Relaxed structures: C2/c LaNbO4(110) on P-3m1 CaMg2As2(10-11)

3 cells of LaNbO4(110) on 3 of CaMg2As2(10-11), with [1-14] along [1-10-1]; the film is strained by +4.3% and +0.9% in the plane and −2.1% along its normal. The learned potential PET-MAD placed the film on the substrate, for up to three pairs of terminations. DFT then relaxed up to 6 Å on each side of the interface, with the rest of the substrate held and the rest of the film rigid, and the same atoms of each slab alone.

The interface (36 As, 18 Ca, 24 La, 36 Mg, 24 Nb and 96 O atoms), relaxed in r2SCAN+rVV10:
234
Lattice="-6.5032 -8.031 0 6.5032 -8.031 0 0 0 51.84" pbc="T T F"
Mg -2.169 -12.252 6.797
Mg 2.166 -12.252 6.797
Mg -0.001 -4.221 6.797
As -0.001 -10.919 7.23
As -2.169 -2.888 7.23
As 2.167 -2.888 7.23
Ca -2.168 -8.727 7.597
Ca 2.167 -8.727 7.597
Ca -0.001 -0.696 7.597
As -4.337 -6.639 7.775
As -0.002 -6.639 7.775
As 4.334 -6.639 7.775
Mg -0.001 -13.411 8.593
Mg -2.169 -5.38 8.593
Mg 2.167 -5.38 8.593
Mg -4.336 -10.521 9.849
Mg -0.001 -10.521 9.849
Mg 4.335 -10.521 9.849
As -2.169 -9.185 10.574
As 2.166 -9.185 10.574
As -0.002 -1.154 10.574
Ca -4.336 -7.014 10.858
Ca 0 -7.014 10.858
Ca 4.335 -7.014 10.858
As -0.001 -12.902 11.172
As -2.168 -4.87 11.172
As 2.167 -4.87 11.172
Mg -2.168 -11.585 11.857
Mg 2.168 -11.585 11.857
Mg 0 -3.554 11.857
Mg -2.168 -8.733 13.181
Mg 2.168 -8.733 13.181
Mg 0 -0.702 13.181
As -4.335 -7.425 13.904
As 0 -7.425 13.904
As 4.335 -7.425 13.904
Ca 0 -13.297 14.178
Ca -2.168 -5.266 14.178
Ca 2.168 -5.266 14.178
As -2.168 -11.138 14.453
As 2.168 -11.138 14.453
As 0 -3.107 14.453
Mg -4.335 -9.83 15.176
Mg 0 -9.83 15.176
Mg 4.335 -9.83 15.176
Mg -4.335 -6.978 16.5
Mg 0 -6.978 16.5
Mg 4.335 -6.978 16.5
As 0 -13.7 17.223
As -2.168 -5.669 17.223
As 2.168 -5.669 17.223
Ca -2.168 -11.542 17.497
Ca 2.168 -11.542 17.497
Ca 0 -3.511 17.497
As -4.335 -9.383 17.772
As 0 -9.383 17.772
As 4.335 -9.383 17.772
Mg -2.168 -8.074 18.495
Mg 2.168 -8.074 18.495
Mg 0 -0.043 18.495
Mg 0 -13.254 19.819
Mg -2.168 -5.223 19.819
Mg 2.168 -5.223 19.819
As 0.006 -3.947 20.53
As -2.158 -11.932 20.622
As 2.152 -11.923 20.59
Ca -4.35 -9.779 20.848
Ca 4.377 -9.812 20.828
Ca -0.029 -9.784 20.901
As -0.007 -15.591 21.036
As -2.146 -7.651 21.092
As 2.147 -7.689 21.093
Mg 4.227 -6.344 21.726
Mg -4.239 -6.332 21.761
Mg 0.007 -6.386 21.901
Mg -0.042 -12.763 23.137
Mg 0.13 -3.568 23.122
Mg 2.305 -11.305 23.221
Mg -2.515 -11.456 23.341
As 4.525 -10.198 23.938
As -4.531 -10.055 23.892
Ca -6.49 -8.014 23.854
As -0.031 -10.23 23.961
Ca 2.382 -8.147 24.231
Ca -2.416 -8.21 24.266
As 4.427 -5.88 24.269
As -4.451 -5.823 24.294
As 0.097 -5.908 24.509
Mg -2.196 -4.652 24.93
Mg 2.625 -5.232 26.242
O -2.162 -9.042 26.541
O 2.363 -8.282 26.678
La 0.003 -2.591 26.735
La 0.008 -13.057 26.771
O -2.13 -4.197 26.81
La -0.016 -7.877 26.897
O 2.288 -3.448 27.049
O 4.247 -6.174 27.148
O -5.019 -8.914 27.544
O -4.442 -6.086 27.507
O 1.424 -11.318 27.604
Nb -2.891 -10.285 27.727
O 1.431 -5.987 27.698
Nb 3.706 -7.755 27.903
O -1.548 -11.558 28.008
O 4.977 -9.131 27.971
Nb -2.89 -5.279 28.102
O -1.532 -6.566 28.281
O -0.205 -14.604 28.773
O -0.156 -3.74 28.831
O -0.108 -9.115 28.855
Nb -5.309 -7.787 29.022
Nb 1.084 -10.527 29.202
Nb 1.058 -5.095 29.279
O -3.097 -9.593 29.463
O 3.409 -7.09 29.64
O -3.062 -4.25 29.654
O 2.571 -9.639 29.906
O -3.905 -6.924 29.981
O 2.551 -4.304 30.047
O 0.559 -1.042 30.23
La -1.628 -13.2 30.313
O 0.464 -11.899 30.3
La -1.593 -2.383 30.337
La -1.602 -7.828 30.401
O 0.48 -6.455 30.384
La 2.204 -13.132 31.618
La -4.294 -10.403 31.573
La 2.204 -7.774 31.618
O 0.058 -14.508 31.693
O 0.058 -9.154 31.693
O 0.058 -3.8 31.693
O -1.956 -11.437 32.09
O 4.547 -8.76 32.09
O -1.956 -6.083 32.09
O -2.687 -8.723 32.403
O 3.817 -6.046 32.403
O -2.687 -3.369 32.403
Nb -0.577 -10.399 32.916
Nb 5.926 -7.722 32.916
Nb -0.577 -5.045 32.916
O 0.802 -11.613 33.143
O -5.701 -8.936 33.143
O 0.802 -6.259 33.143
O 2.273 -9.053 33.704
O -4.231 -6.376 33.704
O 2.273 -3.699 33.704
Nb 3.653 -10.27 33.931
Nb -2.85 -7.593 33.931
Nb 3.653 -4.916 33.931
O -0.747 -14.619 34.441
O -0.747 -9.265 34.441
O -0.747 -3.911 34.441
O -1.47 -11.907 34.755
O 5.033 -9.23 34.755
O -1.47 -6.553 34.755
La 0.876 -12.886 35.249
O 3.017 -11.511 35.155
O -3.486 -8.835 35.155
La 0.876 -7.533 35.249
O 3.017 -6.157 35.155
La 0.876 -2.179 35.249
La -1.844 -10.117 36.483
La 4.659 -7.44 36.483
La -1.844 -4.763 36.483
O 2.521 -8.813 36.579
O -3.983 -6.136 36.579
O 2.521 -3.459 36.579
O 0.507 -11.096 36.975
O -5.996 -8.419 36.975
O 0.507 -5.742 36.975
O -0.224 -13.735 37.289
O -0.224 -8.381 37.289
O -0.224 -3.027 37.289
Nb 1.885 -10.058 37.802
Nb -4.618 -7.381 37.802
Nb 1.885 -4.704 37.802
O 3.265 -11.272 38.029
O -3.238 -8.595 38.029
O 3.265 -5.918 38.029
O -1.768 -11.388 38.589
O 4.735 -8.711 38.589
O -1.768 -6.034 38.589
Nb -0.388 -12.606 38.816
Nb -0.388 -7.252 38.816
Nb -0.388 -1.898 38.816
O 1.715 -8.924 39.326
O -4.788 -6.247 39.326
O 1.715 -3.57 39.326
O 0.992 -11.566 39.64
O -5.511 -8.889 39.64
O 0.992 -6.212 39.64
O -1.024 -13.847 40.04
O -1.024 -8.493 40.04
O -1.024 -3.139 40.04
La -3.165 -9.868 40.135
La 3.339 -7.191 40.135
La -3.165 -4.514 40.135
La 0.664 -15.185 41.35
O -1.488 -11.142 41.447
La 0.664 -9.831 41.35
O 5.015 -8.465 41.447
O -1.488 -5.788 41.447
La 0.664 -4.477 41.35
O 2.969 -10.661 41.71
O -3.534 -7.984 41.71
O 2.969 -5.307 41.71
O 2.105 -13.363 42.252
O 2.105 -8.009 42.252
O 2.105 -2.655 42.252
Nb -2.088 -12.495 42.565
Nb 4.415 -9.818 42.565
Nb -2.088 -7.141 42.565
O -0.84 -13.88 42.844
O -0.84 -8.527 42.844
O -0.84 -3.173 42.844
O 0.625 -11.006 43.571
O -5.878 -8.329 43.571
O 0.625 -5.652 43.571
Nb 1.775 -12.475 43.889
Nb -4.728 -9.798 43.889
Nb 1.775 -7.121 43.889
O -2.205 -11.704 44.204
O 4.298 -9.027 44.204
O -2.205 -6.35 44.204
O 3.321 -11.779 44.611
O -3.182 -9.102 44.611
O 3.321 -6.425 44.611
La -0.963 -9.734 44.78
La 5.54 -7.057 44.78
La -0.963 -4.38 44.78
O 0.876 -13.526 45.09
O 0.876 -8.172 45.09
O 0.876 -2.818 45.09

The strained slab of C2/c LaNbO4(110) alone (24 La, 24 Nb and 96 O atoms), relaxed in r2SCAN+rVV10:
144
Lattice="-6.5032 -8.031 0 6.5032 -8.031 0 0 0 32" pbc="T T F"
O -1.937 -9.501 6.768
O 4.566 -6.824 6.768
O -1.936 -4.147 6.767
La -0.052 -13.312 7.094
La -0.052 -7.958 7.094
La -0.052 -2.603 7.094
O 2.169 -8.613 7.296
O -4.334 -5.934 7.295
O 2.169 -3.258 7.297
O 1.247 -11.348 7.625
O -5.256 -8.671 7.626
O 1.248 -5.995 7.626
Nb -2.796 -10.544 8.002
Nb 3.707 -7.867 8.002
Nb -2.796 -5.19 8.002
O -1.601 -11.982 8.305
O 4.903 -9.305 8.305
O -1.601 -6.628 8.304
O -0.178 -14.569 9.014
O -0.178 -9.215 9.014
O -0.179 -3.861 9.014
Nb 1.148 -10.536 9.259
Nb -5.355 -7.859 9.26
Nb 1.148 -5.182 9.259
O -3.141 -9.577 9.597
O 3.362 -6.9 9.596
O -3.142 -4.223 9.596
O 2.572 -9.609 10.092
O -3.931 -6.932 10.093
O 2.571 -4.255 10.092
O 0.522 -11.861 10.399
O 0.522 -6.507 10.399
O 0.522 -1.154 10.399
La -1.634 -13.18 10.52
La -1.634 -7.826 10.52
La -1.634 -2.472 10.52
La 2.191 -13.143 11.711
La -4.312 -10.466 11.711
La 2.191 -7.789 11.711
O 0.034 -14.524 11.834
O 0.034 -9.17 11.834
O 0.034 -3.816 11.834
O -1.979 -11.452 12.231
O 4.524 -8.775 12.231
O -1.979 -6.098 12.231
O -2.71 -8.738 12.544
O 3.793 -6.061 12.544
O -2.71 -3.384 12.544
Nb -0.601 -10.414 13.057
Nb 5.902 -7.737 13.057
Nb -0.601 -5.06 13.057
O 0.779 -11.629 13.284
O -5.725 -8.952 13.284
O 0.779 -6.275 13.284
O 2.249 -9.068 13.845
O -4.254 -6.391 13.845
O 2.249 -3.714 13.845
Nb 3.629 -10.285 14.072
Nb -2.874 -7.608 14.072
Nb 3.629 -4.931 14.072
O -0.771 -14.634 14.582
O -0.771 -9.281 14.582
O -0.771 -3.927 14.582
O -1.494 -11.922 14.896
O 5.009 -9.245 14.896
O -1.494 -6.568 14.896
O 2.993 -11.527 15.296
O -3.51 -8.85 15.296
O 2.993 -6.173 15.296
La 0.852 -12.902 15.39
La 0.852 -7.548 15.39
La 0.852 -2.194 15.39
La -1.867 -10.132 16.624
La 4.636 -7.455 16.624
La -1.867 -4.778 16.624
O 2.497 -8.828 16.72
O -4.006 -6.151 16.72
O 2.497 -3.474 16.72
O 0.483 -11.111 17.116
O -6.02 -8.434 17.116
O 0.483 -5.757 17.116
O -0.247 -13.751 17.43
O -0.247 -8.397 17.43
O -0.248 -3.043 17.43
Nb 1.862 -10.073 17.943
Nb -4.642 -7.396 17.943
Nb 1.862 -4.719 17.943
O 3.241 -11.287 18.17
O -3.262 -8.61 18.17
O 3.241 -5.933 18.17
O -1.792 -11.404 18.73
O 4.712 -8.727 18.73
O -1.792 -6.05 18.73
Nb -0.411 -12.621 18.957
Nb -0.411 -7.267 18.957
Nb -0.411 -1.913 18.957
O 1.692 -8.939 19.467
O -4.811 -6.262 19.467
O 1.692 -3.585 19.467
O 0.969 -11.581 19.781
O -5.534 -8.904 19.781
O 0.969 -6.227 19.781
O -1.047 -13.863 20.181
O -1.048 -8.509 20.181
O -1.048 -3.155 20.181
La -3.188 -9.884 20.276
La 3.315 -7.207 20.276
La -3.188 -4.53 20.276
La 0.641 -15.2 21.491
La 0.641 -9.846 21.491
La 0.641 -4.492 21.491
O -1.512 -11.157 21.588
O 4.991 -8.48 21.588
O -1.512 -5.803 21.588
O 2.945 -10.676 21.851
O -3.558 -7.999 21.851
O 2.945 -5.322 21.851
O 2.082 -13.378 22.393
O 2.082 -8.024 22.393
O 2.082 -2.671 22.393
Nb -2.112 -12.51 22.706
Nb 4.391 -9.833 22.706
Nb -2.112 -7.156 22.706
O -0.864 -13.896 22.985
O -0.864 -8.542 22.985
O -0.864 -3.188 22.985
O 0.601 -11.021 23.712
O -5.902 -8.344 23.712
O 0.601 -5.667 23.712
Nb 1.752 -12.491 24.029
Nb -4.752 -9.814 24.029
Nb 1.752 -7.137 24.029
O -2.228 -11.719 24.345
O 4.275 -9.042 24.345
O -2.228 -6.365 24.345
O 3.297 -11.794 24.752
O -3.206 -9.117 24.752
O 3.297 -6.44 24.752
La -0.987 -9.749 24.921
La 5.516 -7.072 24.921
La -0.987 -4.395 24.921
O 0.852 -13.542 25.231
O 0.852 -8.188 25.231
O 0.852 -2.834 25.231
